Relaxed structures from a DFT study of interstitial H at the coincidence interface of B20 CoSi(001) with two sheets of graphene

They can include metastable forms and reference structures, such as a clean host or a free molecule. Learned potentials proposed many of the starting structures, and made any amorphous part.

A periodic cell (Co64HSi64), relaxed in r2SCAN+rVV10:
129
Lattice="0 8.7481 8.7481 8.7481 0 8.7481 8.7481 8.7481 0" pbc="T T T"
Co 0.648 0.626 0.62
Co 5.026 5.003 0.625
Co 3.747 2.817 1.532
Co 8.114 7.184 1.548
Co 1.559 3.726 2.813
Co 5.933 3.725 2.811
Co 5.933 8.099 2.813
Co 10.306 8.101 2.811
Si 5.072 5.867 2.856
Si 9.443 10.242 2.857
Co 2.835 1.54 3.719
Si 3.703 3.679 3.674
Co 2.848 5.903 3.71
Co 7.21 5.912 3.723
Si 8.074 8.055 3.681
Co 7.212 10.289 3.722
Co 5.01 0.637 4.992
Si 5.882 2.871 5.035
Co 0.65 5.007 4.999
Co 5.024 5.005 4.999
Co 9.398 5.003 5
Si 5.889 7.235 5.044
Si 10.262 7.236 5.044
Co 5.026 9.377 4.997
Co 9.398 9.378 4.998
Si 10.262 11.609 5.042
Co 3.745 2.817 5.907
Co 8.125 2.813 5.91
Si 2.885 5.045 5.863
Si 7.257 5.049 5.864
Co 3.744 7.191 5.908
Co 8.121 7.191 5.909
Co 12.495 7.192 5.908
Si 7.257 9.423 5.863
Si 11.625 9.424 5.863
Co 8.122 11.564 5.907
Co 5.934 3.725 7.183
Co 10.315 3.74 7.192
Si 5.069 5.867 7.23
Si 9.444 5.874 7.232
Co 1.562 8.102 7.184
Co 5.935 8.1 7.184
Co 10.308 8.101 7.185
Co 14.686 8.102 7.182
Si 5.073 10.243 7.229
Si 9.443 10.242 7.23
Si 13.807 10.246 7.236
Co 5.934 12.473 7.185
Co 10.31 12.473 7.185
Si 9.442 14.601 7.234
Si 8.076 8.056 8.049
Si 12.449 8.056 8.049
Co 7.214 1.536 8.092
Si 8.07 3.691 8.054
Co 2.833 5.918 8.095
Co 7.21 5.915 8.095
Co 11.587 5.916 8.096
Si 3.713 8.054 8.052
Co 2.845 10.288 8.097
Co 7.212 10.287 8.094
Co 11.584 10.287 8.096
Si 8.077 12.426 8.05
Si 12.449 12.43 8.05
Co 7.21 14.654 8.096
Si 10.271 2.869 9.427
Co 5.024 5.002 9.371
Co 9.399 5.006 9.373
Si 5.889 7.234 9.417
Si 10.264 7.237 9.417
Si 14.627 7.227 9.425
Co 5.026 9.378 9.372
Co 9.399 9.376 9.371
Co 13.774 9.375 9.372
Si 5.89 11.609 9.416
Si 10.264 11.609 9.418
Si 14.638 11.608 9.416
Co 9.398 13.749 9.376
Si 10.259 15.978 9.425
Si 7.256 5.049 10.237
Si 11.632 5.048 10.235
Si 2.883 9.421 10.237
Si 7.256 9.422 10.233
Si 11.631 9.422 10.237
Si 16.001 9.429 10.247
Si 7.256 13.791 10.24
Si 11.631 13.795 10.237
Co 8.123 2.816 10.28
Co 3.746 7.19 10.281
Co 8.121 7.189 10.28
Co 12.493 7.191 10.282
Co 8.121 11.565 10.28
Co 12.496 11.563 10.283
Si 9.443 5.865 11.601
Co 5.931 8.101 11.557
Co 10.307 8.101 11.562
Si 5.066 10.243 11.599
Si 9.445 10.245 11.594
Si 13.817 10.243 11.605
Co 10.309 12.473 11.56
Co 14.684 12.475 11.558
Si 9.445 14.614 11.609
Si 13.817 14.616 11.603
Si 8.073 8.057 12.409
Si 12.454 8.055 12.421
Si 8.077 12.43 12.423
Si 12.451 12.43 12.423
Si 16.825 12.43 12.423
Si 12.446 16.802 12.421
Co 7.211 5.917 12.473
Co 7.211 10.289 12.461
Co 11.581 10.288 12.473
Co 11.585 14.661 12.469
Co 9.396 9.377 13.745
Co 13.774 13.753 13.746
Si 10.29 7.209 13.764
Si 10.268 11.617 13.795
Si 14.637 11.61 13.79
Si 14.629 15.987 13.786
Si 11.646 9.426 14.612
Si 7.184 9.469 14.593
Si 11.633 13.801 14.61
Si 16.002 13.786 14.61
Co 8.122 7.189 14.658
Co 12.497 11.568 14.656
H 8.958 8.541 15.096
Si 9.461 10.314 16.025
Si 13.817 14.616 15.977
Si 12.455 12.432 16.799
Si 16.778 16.785 16.87

A periodic cell (Co64HSi64), relaxed in r2SCAN+rVV10:
129
Lattice="0 8.7481 8.7481 8.7481 0 8.7481 8.7481 8.7481 0" pbc="T T T"
Co 0.643 0.646 0.591
Co 5.019 5.025 0.592
Co 3.743 2.843 1.502
Co 8.108 7.209 1.503
Co 1.555 3.748 2.783
Co 5.927 3.746 2.78
Si 5.063 5.888 2.823
Co 5.926 8.119 2.779
Co 10.304 8.123 2.775
Si 9.441 10.267 2.832
Si 3.697 3.706 3.647
Si 8.07 8.076 3.644
Co 2.839 1.565 3.703
Co 2.832 5.932 3.687
Co 7.205 5.932 3.687
Co 7.207 10.307 3.688
Co 5.019 0.65 4.968
Si 5.881 2.882 5.011
Co 0.644 5.024 4.967
Co 5.019 5.024 4.966
Co 9.393 5.023 4.968
Si 5.886 7.254 5.006
Si 10.258 7.256 5.012
Co 5.022 9.396 4.964
Co 9.395 9.397 4.966
Si 10.256 11.632 5.016
Si 2.875 5.068 5.83
Si 7.25 5.07 5.829
Si 7.255 9.443 5.828
Si 11.626 9.442 5.836
Co 3.742 2.838 5.878
Co 8.104 2.847 5.865
Co 3.742 7.208 5.868
Co 8.118 7.209 5.874
Co 12.489 7.209 5.877
Co 8.115 11.584 5.876
Co 5.942 8.112 7.147
Co 5.929 3.744 7.154
Co 10.303 3.742 7.154
Si 5.071 5.878 7.19
Si 9.439 5.888 7.197
Co 1.557 8.121 7.151
Co 10.303 8.119 7.153
Co 14.675 8.12 7.152
Si 5.071 10.258 7.193
Si 9.438 10.261 7.199
Si 13.812 10.263 7.199
Co 5.927 12.493 7.152
Co 10.303 12.494 7.155
Si 9.432 14.628 7.202
Si 8.068 3.704 8.018
Si 3.768 8.028 8
Si 8.076 8.073 8.018
Si 12.444 8.074 8.018
Si 8.068 12.444 8.016
Si 12.444 12.448 8.018
Co 7.209 1.558 8.063
Co 2.828 5.937 8.065
Co 7.208 5.932 8.062
Co 11.578 5.933 8.062
Co 2.831 10.308 8.065
Co 7.206 10.305 8.063
Co 11.58 10.307 8.063
Co 7.203 14.677 8.063
H 1.994 8.957 8.503
Co 5.018 5.025 9.338
Co 9.391 5.024 9.34
Co 5.014 9.395 9.337
Co 9.393 9.396 9.34
Co 13.766 9.398 9.339
Co 9.386 13.757 9.347
Si 10.259 2.896 9.389
Si 5.894 7.251 9.391
Si 10.258 7.256 9.385
Si 14.628 7.255 9.384
Si 5.883 11.63 9.384
Si 10.257 11.623 9.387
Si 14.632 11.63 9.385
Si 10.24 15.931 9.432
Si 7.251 5.068 10.206
Si 11.624 5.071 10.205
Co 3.738 7.213 10.247
Co 12.489 7.211 10.249
Si 7.251 9.441 10.204
Si 11.625 9.442 10.204
Si 15.988 9.443 10.207
Co 12.491 11.583 10.249
Si 7.245 13.813 10.205
Si 11.631 13.806 10.209
Co 8.119 2.832 10.25
Co 8.116 7.21 10.251
Si 2.923 9.46 10.277
Co 8.114 11.582 10.251
Co 5.927 8.122 11.527
Co 10.302 8.121 11.527
Co 10.302 12.491 11.528
Co 14.677 12.495 11.526
Si 9.437 5.888 11.572
Si 5.073 10.27 11.579
Si 9.437 10.261 11.572
Si 13.812 10.263 11.572
Si 9.429 14.628 11.582
Si 13.811 14.637 11.571
Co 7.205 5.934 12.438
Si 8.069 8.075 12.392
Si 12.445 8.075 12.388
Co 7.208 10.306 12.437
Co 11.579 10.308 12.435
Si 8.069 12.449 12.389
Si 12.445 12.448 12.392
Si 16.818 12.45 12.392
Co 11.577 14.681 12.435
Si 12.448 16.816 12.402
Si 10.256 7.252 13.749
Co 9.393 9.396 13.717
Co 13.765 13.77 13.713
Si 10.257 11.632 13.756
Si 14.632 11.63 13.758
Si 14.632 16.002 13.76
Co 8.119 7.21 14.628
Si 7.247 9.442 14.576
Si 11.628 9.441 14.564
Co 12.49 11.58 14.628
Si 11.624 13.816 14.578
Si 15.997 13.816 14.578
Si 9.411 10.289 15.919
Si 13.811 14.635 15.945
Si 12.447 12.459 16.765
Si 16.803 16.819 16.767

A periodic cell (Co64HSi64), relaxed in r2SCAN+rVV10:
129
Lattice="0 8.7481 8.7481 8.7481 0 8.7481 8.7481 8.7481 0" pbc="T T T"
Co 0.673 0.58 0.684
Co 5.049 4.972 0.689
H 2.977 3.579 0.786
Co 3.804 2.752 1.619
Co 8.152 7.152 1.592
Co 1.584 3.68 2.863
Co 5.967 3.687 2.872
Si 5.107 5.833 2.917
Co 5.966 8.063 2.872
Co 10.337 8.062 2.868
Si 9.471 10.201 2.921
Si 3.731 3.645 3.742
Si 8.107 8.015 3.735
Co 2.869 1.498 3.781
Co 2.87 5.882 3.789
Co 7.245 5.875 3.781
Co 7.241 10.245 3.78
Co 5.057 0.587 5.062
Si 5.921 2.824 5.101
Co 0.68 4.966 5.059
Co 5.054 4.967 5.056
Co 9.429 4.965 5.056
Si 5.922 7.197 5.103
Si 10.293 7.198 5.1
Co 5.059 9.338 5.055
Co 9.429 9.337 5.059
Si 10.292 11.571 5.099
Si 2.914 5.01 5.926
Si 7.287 5.011 5.92
Si 7.289 9.382 5.921
Si 11.661 9.384 5.921
Co 3.778 2.777 5.964
Co 8.151 2.778 5.965
Co 8.154 7.149 5.968
Co 3.778 7.152 5.966
Co 12.526 7.152 5.965
Co 8.152 11.526 5.966
Co 5.96 3.689 7.24
Co 10.337 3.678 7.241
Co 1.59 8.058 7.242
Co 5.967 8.059 7.243
Co 10.339 8.061 7.243
Co 14.716 8.064 7.243
Co 5.976 12.434 7.235
Co 10.339 12.435 7.242
Si 5.1 5.832 7.289
Si 9.478 5.826 7.292
Si 5.103 10.197 7.285
Si 9.475 10.204 7.286
Si 13.849 10.206 7.288
Si 9.475 14.577 7.289
Si 8.093 3.653 8.101
Si 3.733 8.019 8.106
Si 8.106 8.017 8.107
Si 12.482 8.023 8.103
Co 2.876 10.255 8.146
Si 8.113 12.39 8.108
Si 12.479 12.392 8.107
Co 7.242 1.502 8.153
Co 2.869 5.876 8.153
Co 7.243 5.875 8.153
Co 11.626 5.877 8.15
Co 7.242 10.25 8.151
Co 11.616 10.251 8.151
Co 7.246 14.624 8.152
Si 10.172 2.768 9.446
Co 5.052 4.967 9.429
Co 9.427 4.967 9.439
Co 5.058 9.337 9.431
Co 9.426 9.344 9.428
Co 13.804 9.342 9.426
Co 9.428 13.713 9.431
Si 5.92 7.197 9.475
Si 10.287 7.211 9.465
Si 14.673 7.2 9.475
Si 5.928 11.573 9.473
Si 10.293 11.573 9.474
Si 14.66 11.572 9.472
Si 10.294 15.94 9.476
Si 7.281 5.015 10.296
Co 3.779 7.154 10.34
Co 8.152 7.153 10.339
Co 12.537 7.184 10.344
Si 2.911 9.376 10.293
Si 7.287 9.383 10.294
Si 11.659 9.392 10.293
Si 16.026 9.379 10.295
Co 8.15 11.526 10.341
Co 12.525 11.527 10.339
Si 7.285 13.76 10.295
Si 11.66 13.759 10.293
Co 8.12 2.774 10.351
Si 11.632 5.131 10.35
Co 5.969 8.056 11.619
Co 10.339 8.062 11.616
Co 10.337 12.437 11.614
Co 14.71 12.44 11.618
Si 9.461 5.83 11.672
Si 5.12 10.184 11.682
Si 9.474 10.203 11.66
Si 13.847 10.205 11.661
Si 9.472 14.577 11.662
Si 13.846 14.578 11.663
Co 7.24 5.875 12.53
Si 8.108 8.015 12.482
Si 12.481 8.026 12.487
Co 7.248 10.247 12.531
Co 11.613 10.248 12.524
Si 8.107 12.391 12.482
Si 12.479 12.393 12.474
Si 16.852 12.391 12.486
Co 11.615 14.626 12.522
Si 12.48 16.765 12.483
Co 9.429 9.336 13.802
Si 10.289 11.57 13.843
Si 14.674 11.571 13.84
Co 13.802 13.713 13.804
Si 10.291 7.197 13.851
Si 14.668 15.944 13.85
Co 8.152 7.152 14.714
Si 7.289 9.384 14.67
Si 11.661 9.38 14.666
Co 12.53 11.514 14.682
Si 11.651 13.765 14.655
Si 16.037 13.761 14.669
Si 9.474 10.194 16.023
Si 13.859 14.591 16.036
Si 12.537 12.421 16.733
Si 16.855 16.763 16.853

A periodic cell (C60Co48HSi48), relaxed in r2SCAN+rVV10 with the first 46 atoms held:
157
Lattice="8.7486 0 0 0 8.7486 0 1.9064 1.4703 21.3063" pbc="T T T"
C 3.593 1.201 15.536
C 2.238 1.596 15.544
C 1.842 2.95 15.548
C 3.99 8.596 15.549
C 5.925 1.786 15.564
C 4.571 2.179 15.555
C 8.259 2.369 15.584
C 6.903 2.764 15.576
C 9.238 3.348 15.565
C 4.177 3.535 15.566
C 2.821 3.928 15.556
C 6.508 4.119 15.555
C 5.155 4.514 15.559
C 8.843 4.702 15.559
C 7.488 5.097 15.554
C 2.426 5.284 15.564
C 9.821 5.679 15.573
C 4.761 5.868 15.554
C 3.407 6.262 15.568
C 7.092 6.451 15.572
C 5.738 6.847 15.556
C 9.427 7.034 15.595
C 8.072 7.43 15.605
C 3.01 7.617 15.573
C 1.655 8.012 15.579
C 5.343 8.201 15.555
C 7.677 8.786 15.586
C 6.32 9.18 15.57
C 10.008 9.366 15.568
C 8.655 9.762 15.577
Co 3.533 2.921 18.769
Co 7.903 2.899 18.754
Si 2.714 5.113 18.761
Si 7.092 5.099 18.757
Co 3.523 7.294 18.759
Co 7.903 7.28 18.751
Si 2.715 9.491 18.763
Si 7.088 9.472 18.757
Si 5.713 2.848 19.347
Si 10.085 2.848 19.347
Si 5.711 7.226 19.334
Si 10.083 7.224 19.342
Co 4.876 5.074 19.565
Co 9.248 5.068 19.566
Co 4.873 9.445 19.571
Co 9.249 9.444 19.57
Co 3.859 0.489 0.416
Co 8.232 0.489 0.416
Si 2.979 2.718 0.362
Si 7.353 2.717 0.364
Co 3.859 4.864 0.414
Co 8.232 4.864 0.415
Si 2.98 7.09 0.364
Si 7.353 7.09 0.364
Co 1.66 1.401 1.7
Co 6.034 1.399 1.699
Si 0.793 3.546 1.746
Si 5.167 3.544 1.745
Co 1.66 5.774 1.7
Co 6.034 5.772 1.698
Si 0.793 7.919 1.746
Si 5.167 7.917 1.746
Si 3.801 1.356 2.554
Si 8.176 1.356 2.554
Co 2.932 3.59 2.601
Co 7.306 3.591 2.602
Si 3.802 5.729 2.554
Si 8.176 5.729 2.554
Co 2.932 7.964 2.603
Co 7.306 7.963 2.601
Si 1.615 0.536 3.926
Si 5.99 0.536 3.927
Co 0.745 2.678 3.879
Co 5.119 2.677 3.879
Si 1.617 4.911 3.931
Si 5.99 4.91 3.93
Co 0.747 7.049 3.879
Co 5.12 7.049 3.879
Si 2.983 2.725 4.737
Si 7.357 2.724 4.737
Si 2.983 7.096 4.74
Si 7.357 7.094 4.734
Co 3.848 0.49 4.782
Co 8.224 0.491 4.778
Co 3.849 4.865 4.785
Co 8.226 4.867 4.786
Co 1.67 1.408 6.057
Co 6.049 1.404 6.059
Si 5.17 3.55 6.122
Si 0.798 3.554 6.124
Co 1.681 5.775 6.072
Co 6.053 5.775 6.066
Si 0.798 7.92 6.117
Si 5.171 7.925 6.117
Si 8.181 1.346 6.923
Si 3.806 1.352 6.92
Co 2.932 3.577 6.948
Co 7.302 3.578 6.94
Si 3.815 5.714 6.935
Si 8.189 5.718 6.939
Co 7.307 7.945 6.932
Co 2.932 7.955 6.944
Co 0.785 2.667 8.223
Co 5.154 2.662 8.225
Co 0.805 7.045 8.227
Co 5.166 7.043 8.212
Si 1.62 9.285 8.403
Si 6.004 9.266 8.426
Si 1.629 4.882 8.468
Si 6.001 4.888 8.455
Si 7.377 2.623 9.032
Co 8.195 4.82 9.036
Si 7.386 6.999 9.031
Co 8.189 9.194 9.013
Si 3.005 2.639 9.068
Co 3.821 4.838 9.053
Si 3.014 7.008 9.055
Co 3.824 9.222 9.058
H 3.152 8.284 10.14
C 8.693 4.613 12.238
C 7.13 1.302 12.285
C 5.775 1.696 12.283
C 9.463 1.885 12.305
C 8.11 2.28 12.285
C 3.048 2.466 12.311
C 1.693 2.863 12.288
C 5.381 3.05 12.271
C 4.027 3.444 12.272
C 7.713 3.634 12.255
C 6.358 4.03 12.262
C 1.299 4.218 12.256
C 3.631 4.8 12.259
C 2.276 5.196 12.273
C 5.964 5.383 12.271
C 4.611 5.78 12.287
C 8.297 5.969 12.258
C 6.941 6.363 12.274
C 1.881 6.55 12.316
C 9.276 6.946 12.297
C 4.215 7.133 12.345
C 6.546 7.716 12.288
C 5.192 8.111 12.32
C 8.881 8.3 12.305
C 7.525 8.696 12.283
C 1.111 9.279 12.338
C 4.797 9.466 12.314
C 3.442 1.113 12.353
C 2.86 7.528 12.374
C 2.464 8.884 12.385
Si 3.525 2.02 20.862
Si 7.899 2.015 20.858
Co 2.644 4.163 20.853
Co 7.019 4.157 20.851
Si 3.526 6.395 20.858
Si 7.899 6.391 20.855
Co 2.643 8.535 20.852
Co 7.018 8.53 20.851

A periodic cell (C60Co48HSi48), relaxed in r2SCAN+rVV10 with the first 46 atoms held:
157
Lattice="8.7486 0 0 0 8.7486 0 1.9064 1.4703 21.3063" pbc="T T T"
C 3.593 1.201 15.536
C 2.238 1.596 15.544
C 1.842 2.95 15.548
C 3.99 8.596 15.549
C 5.925 1.786 15.564
C 4.571 2.179 15.555
C 8.259 2.369 15.584
C 6.903 2.764 15.576
C 9.238 3.348 15.565
C 4.177 3.535 15.566
C 2.821 3.928 15.556
C 6.508 4.119 15.555
C 5.155 4.514 15.559
C 8.843 4.702 15.559
C 7.488 5.097 15.554
C 2.426 5.284 15.564
C 9.821 5.679 15.573
C 4.761 5.868 15.554
C 3.407 6.262 15.568
C 7.092 6.451 15.572
C 5.738 6.847 15.556
C 9.427 7.034 15.595
C 8.072 7.43 15.605
C 3.01 7.617 15.573
C 1.655 8.012 15.579
C 5.343 8.201 15.555
C 7.677 8.786 15.586
C 6.32 9.18 15.57
C 10.008 9.366 15.568
C 8.655 9.762 15.577
Co 3.533 2.921 18.769
Co 7.903 2.899 18.754
Si 2.714 5.113 18.761
Si 7.092 5.099 18.757
Co 3.523 7.294 18.759
Co 7.903 7.28 18.751
Si 2.715 9.491 18.763
Si 7.088 9.472 18.757
Si 5.713 2.848 19.347
Si 10.085 2.848 19.347
Si 5.711 7.226 19.334
Si 10.083 7.224 19.342
Co 4.876 5.074 19.565
Co 9.248 5.068 19.566
Co 4.873 9.445 19.571
Co 9.249 9.444 19.57
Co 3.855 0.49 0.416
Co 8.229 0.49 0.416
Si 2.976 2.718 0.362
Si 7.35 2.717 0.364
Co 3.856 4.864 0.414
Co 8.229 4.864 0.415
Si 2.976 7.09 0.364
Si 7.35 7.09 0.364
Co 1.655 1.401 1.7
Co 6.029 1.399 1.699
Si 0.787 3.546 1.747
Si 5.162 3.544 1.745
Co 1.654 5.775 1.699
Co 6.029 5.774 1.698
Si 0.788 7.92 1.747
Si 5.162 7.918 1.745
Si 3.796 1.356 2.554
Si 8.17 1.356 2.554
Co 2.926 3.591 2.601
Co 7.3 3.59 2.603
Si 3.795 5.731 2.553
Si 8.169 5.73 2.554
Co 2.926 7.966 2.602
Co 7.3 7.965 2.601
Si 1.608 0.537 3.93
Si 5.982 0.537 3.929
Co 0.738 2.677 3.879
Co 5.112 2.676 3.879
Si 1.608 4.912 3.928
Si 5.98 4.912 3.925
Co 0.737 7.052 3.88
Co 5.111 7.053 3.879
Si 2.973 2.723 4.736
Si 7.348 2.722 4.739
Si 2.974 7.099 4.738
Si 7.348 7.099 4.736
Co 3.842 0.496 4.786
Co 8.214 0.491 4.782
Co 3.841 4.868 4.78
Co 8.214 4.865 4.782
Co 1.667 1.402 6.067
Co 6.042 1.401 6.069
Si 5.161 3.549 6.114
Si 0.787 3.552 6.12
Co 1.665 5.779 6.061
Co 6.033 5.785 6.056
Si 0.785 7.924 6.122
Si 5.16 7.929 6.122
Si 3.8 1.349 6.939
Si 8.177 1.34 6.929
Co 2.923 3.579 6.935
Co 7.293 3.58 6.941
Si 3.795 5.724 6.929
Si 8.17 5.724 6.92
Co 7.293 7.948 6.945
Co 2.917 7.955 6.943
Co 0.779 2.668 8.214
Co 5.164 2.675 8.223
Co 0.766 7.036 8.225
Co 5.144 7.049 8.225
Si 1.62 4.891 8.441
Si 5.98 4.914 8.4
Si 1.611 9.265 8.446
Si 5.984 9.262 8.453
Si 3.001 2.643 9.037
Si 7.373 2.626 9.045
Co 3.807 4.832 9.031
Si 2.986 7.008 9.042
Co 3.8 9.211 9.04
Co 8.177 9.202 9.037
Co 8.182 4.839 9.055
Si 7.363 7.003 9.06
H 7.47 3.912 10.127
C 3.572 1.13 12.24
C 4.928 9.483 12.243
C 7.259 1.32 12.313
C 5.905 1.714 12.29
C 9.592 1.902 12.314
C 3.176 2.485 12.264
C 1.822 2.881 12.298
C 5.51 3.068 12.309
C 4.156 3.463 12.269
C 1.425 4.235 12.316
C 3.759 4.818 12.254
C 2.403 5.212 12.272
C 6.092 5.4 12.339
C 4.739 5.797 12.282
C 8.426 5.984 12.337
C 7.07 6.379 12.331
C 2.008 6.567 12.273
C 9.403 6.962 12.291
C 4.343 7.15 12.271
C 2.988 7.545 12.257
C 6.675 7.733 12.287
C 5.321 8.128 12.265
C 9.009 8.317 12.277
C 7.654 8.713 12.281
C 2.592 8.9 12.251
C 1.239 9.297 12.275
C 8.238 2.298 12.364
C 7.843 3.651 12.406
C 6.486 4.047 12.375
C 8.821 4.63 12.368
Si 3.523 2.02 20.862
Si 7.896 2.015 20.858
Co 2.641 4.163 20.853
Co 7.017 4.157 20.852
Si 3.523 6.395 20.858
Si 7.897 6.391 20.855
Co 2.64 8.536 20.853
Co 7.016 8.53 20.851

A periodic cell (C60Co48HSi48), relaxed in r2SCAN+rVV10 with the first 46 atoms held:
157
Lattice="8.7486 0 0 0 8.7486 0 1.9064 1.4703 21.3063" pbc="T T T"
C 3.593 1.201 15.536
C 2.238 1.596 15.544
C 1.842 2.95 15.548
C 3.99 8.596 15.549
C 5.925 1.786 15.564
C 4.571 2.179 15.555
C 8.259 2.369 15.584
C 6.903 2.764 15.576
C 9.238 3.348 15.565
C 4.177 3.535 15.566
C 2.821 3.928 15.556
C 6.508 4.119 15.555
C 5.155 4.514 15.559
C 8.843 4.702 15.559
C 7.488 5.097 15.554
C 2.426 5.284 15.564
C 9.821 5.679 15.573
C 4.761 5.868 15.554
C 3.407 6.262 15.568
C 7.092 6.451 15.572
C 5.738 6.847 15.556
C 9.427 7.034 15.595
C 8.072 7.43 15.605
C 3.01 7.617 15.573
C 1.655 8.012 15.579
C 5.343 8.201 15.555
C 7.677 8.786 15.586
C 6.32 9.18 15.57
C 10.008 9.366 15.568
C 8.655 9.762 15.577
Co 3.533 2.921 18.769
Co 7.903 2.899 18.754
Si 2.714 5.113 18.761
Si 7.092 5.099 18.757
Co 3.523 7.294 18.759
Co 7.903 7.28 18.751
Si 2.715 9.491 18.763
Si 7.088 9.472 18.757
Si 5.713 2.848 19.347
Si 10.085 2.848 19.347
Si 5.711 7.226 19.334
Si 10.083 7.224 19.342
Co 4.876 5.074 19.565
Co 9.248 5.068 19.566
Co 4.873 9.445 19.571
Co 9.249 9.444 19.57
Co 3.858 0.488 0.416
Co 8.232 0.488 0.416
Si 2.979 2.717 0.362
Si 7.353 2.716 0.364
Co 3.858 4.863 0.414
Co 8.232 4.863 0.415
Si 2.979 7.089 0.364
Si 7.353 7.088 0.364
Co 1.66 1.399 1.7
Co 6.034 1.397 1.698
Si 0.793 3.544 1.746
Si 5.167 3.543 1.745
Co 1.659 5.772 1.7
Co 6.034 5.771 1.698
Si 0.792 7.917 1.747
Si 5.166 7.915 1.745
Si 3.801 1.353 2.553
Si 8.175 1.354 2.553
Co 2.932 3.589 2.603
Co 7.306 3.588 2.601
Si 3.8 5.727 2.553
Si 8.175 5.727 2.554
Co 2.931 7.962 2.601
Co 7.305 7.961 2.601
Si 1.616 0.534 3.928
Si 5.987 0.533 3.924
Co 0.746 2.675 3.879
Co 5.119 2.675 3.877
Si 1.616 4.91 3.932
Si 5.988 4.907 3.93
Co 0.746 7.047 3.88
Co 5.117 7.045 3.877
Si 2.985 2.721 4.736
Si 7.357 2.722 4.734
Si 2.98 7.093 4.738
Si 7.356 7.09 4.733
Co 3.847 0.489 4.783
Co 8.224 0.486 4.778
Co 3.85 4.864 4.789
Co 8.222 4.864 4.786
Co 1.683 1.401 6.063
Co 6.047 1.402 6.051
Si 5.173 3.545 6.127
Si 0.803 3.55 6.113
Co 1.675 5.775 6.074
Co 6.047 5.773 6.067
Si 0.793 7.923 6.126
Si 5.167 7.919 6.114
Si 3.815 1.349 6.934
Si 8.182 1.343 6.915
Co 2.942 3.576 6.939
Co 7.301 3.576 6.938
Si 3.808 5.716 6.941
Si 8.177 5.716 6.943
Co 7.3 7.939 6.922
Co 2.928 7.95 6.94
Co 0.798 2.664 8.192
Co 5.193 2.655 8.246
Co 0.777 7.04 8.232
Co 5.158 7.032 8.22
Si 5.994 9.234 8.417
Si 1.629 4.881 8.456
Si 6.001 4.894 8.466
Si 1.637 9.257 8.46
Si 3.012 2.633 9.043
Si 7.403 2.605 9.036
Co 8.196 4.795 9.048
Si 3 7.016 9.044
Co 3.825 9.207 9.026
Co 8.188 9.176 9.008
Co 3.815 4.829 9.051
Si 7.371 7.003 9.065
H 7.88 1.334 10.189
C 4.096 3.451 12.245
C 3.7 4.807 12.211
C 2.343 5.202 12.23
C 4.679 5.787 12.247
C 3.511 1.119 12.27
C 5.845 1.703 12.338
C 9.531 1.891 12.335
C 3.116 2.474 12.261
C 1.761 2.869 12.271
C 5.449 3.057 12.294
C 7.781 3.64 12.316
C 6.426 4.037 12.301
C 1.366 4.224 12.252
C 8.761 4.619 12.267
C 6.032 5.39 12.279
C 8.365 5.975 12.29
C 7.01 6.37 12.307
C 1.948 6.556 12.264
C 9.343 6.953 12.305
C 4.284 7.14 12.274
C 2.928 7.534 12.273
C 6.616 7.724 12.341
C 5.261 8.117 12.307
C 2.531 8.889 12.287
C 1.178 9.285 12.33
C 4.867 9.472 12.294
C 7.198 1.307 12.409
C 8.178 2.287 12.38
C 8.948 8.307 12.355
C 7.593 8.702 12.395
Si 3.525 2.019 20.862
Si 7.898 2.014 20.858
Co 2.643 4.162 20.853
Co 7.019 4.157 20.851
Si 3.526 6.395 20.858
Si 7.899 6.39 20.855
Co 2.642 8.534 20.852
Co 7.018 8.529 20.851
